Relaxed structures from a DFT study of a free-standing (100) film of 6 cation layers cut from cubic (Fm-3m) HfO2; bare

They can include metastable forms, forms that only their symmetry keeps from distorting, and reference structures, such as a clean host or a free molecule. Many lattices were held, and may come from another functional. Learned potentials proposed many of the starting structures, and made any amorphous part.

A film (12 Hf and 24 O atoms), relaxed in r2SCAN+rVV10:
36
Lattice="5.0398 0 0 0 5.0398 0 0 0 28.9" pbc="T T F"
O 1.423 1.411 6.978
O 3.943 3.931 6.978
Hf 0.172 0.159 7.917
Hf 2.692 2.679 7.917
O 3.921 1.388 8.846
O 1.401 3.908 8.846
O 1.36 1.347 9.584
O 3.88 3.867 9.584
Hf 2.539 0.005 10.551
Hf 0.019 2.525 10.552
O 3.807 1.273 11.543
O 1.287 3.793 11.543
O 1.281 1.267 12.151
O 3.801 3.787 12.151
Hf 0.02 0.009 13.152
Hf 2.54 2.529 13.152
O 3.794 1.262 14.161
O 1.274 3.782 14.161
O 1.271 1.26 14.74
O 3.791 3.78 14.74
Hf 0.003 2.511 15.748
Hf 2.523 5.031 15.748
O 3.783 1.252 16.75
O 1.263 3.772 16.75
O 1.258 1.246 17.357
O 3.778 3.766 17.357
Hf 2.528 2.511 18.349
Hf 0.008 5.031 18.349
O 3.707 1.171 19.317
O 1.187 3.69 19.317
O 1.149 1.132 20.053
O 3.669 3.652 20.053
Hf 4.901 2.365 20.982
Hf 2.381 4.885 20.982
O 3.648 1.112 21.922
O 1.128 3.632 21.922

A film (12 Hf and 24 O atoms), relaxed in r2SCAN+rVV10 with its symmetry held:
36
Lattice="5.0398 0 0 0 5.0398 0 0 0 28.7" pbc="T T F"
O 1.26 3.78 6.977
O 3.78 3.78 6.977
Hf 2.52 2.814 8.104
Hf 0 4.746 8.104
O 1.26 1.26 9.13
O 3.78 1.26 9.13
O 1.26 3.78 9.472
O 3.78 3.78 9.472
Hf 2.52 0.089 10.551
Hf 0 2.431 10.551
O 1.26 1.26 11.772
O 3.78 1.26 11.772
O 1.26 3.78 11.882
O 3.78 3.78 11.882
Hf 2.52 2.575 13.094
Hf 0 4.984 13.094
O 1.26 1.26 14.309
O 3.78 1.26 14.309
O 1.26 3.78 14.391
O 3.78 3.78 14.391
Hf 2.52 0.056 15.606
Hf 0 2.464 15.606
O 1.26 1.26 16.818
O 3.78 1.26 16.818
O 1.26 3.78 16.928
O 3.78 3.78 16.928
Hf 2.52 2.609 18.149
Hf 0 4.95 18.149
O 1.26 1.26 19.228
O 3.78 1.26 19.228
O 1.26 3.78 19.57
O 3.78 3.78 19.57
Hf 2.52 0.294 20.596
Hf 0 2.226 20.596
O 1.26 1.26 21.723
O 3.78 1.26 21.723

A film (12 Hf and 24 O atoms), relaxed in r2SCAN+rVV10:
36
Lattice="5.0398 0 0 0 5.0398 0 0 0 28.4" pbc="T T F"
O 0.677 3.236 7.004
O 3.197 4.328 7.004
Hf 2.352 2.83 7.984
Hf 4.872 4.734 7.984
O 1.148 1.167 8.853
O 3.668 1.357 8.854
O 1.215 3.788 9.419
O 3.735 3.776 9.419
Hf 2.448 0.21 10.295
Hf 4.967 2.315 10.295
O 4.304 0.629 11.259
O 1.784 1.895 11.259
O 4.332 3.143 12.061
O 1.812 4.421 12.061
Hf 2.47 2.692 13.018
Hf 4.99 4.872 13.018
O 1.213 1.225 13.985
O 3.733 1.3 13.985
O 1.213 3.745 14.415
O 3.733 3.82 14.415
Hf 2.469 0.172 15.381
Hf 4.989 2.353 15.381
O 4.331 0.623 16.338
O 1.811 1.902 16.339
O 4.302 3.15 17.141
O 1.782 4.415 17.141
Hf 2.445 2.731 18.105
Hf 4.965 4.835 18.105
O 1.211 1.269 18.981
O 3.731 1.256 18.981
O 1.144 3.688 19.547
O 3.664 3.878 19.546
Hf 2.349 0.311 20.416
Hf 4.868 2.215 20.415
O 0.674 0.717 21.396
O 3.194 1.81 21.395
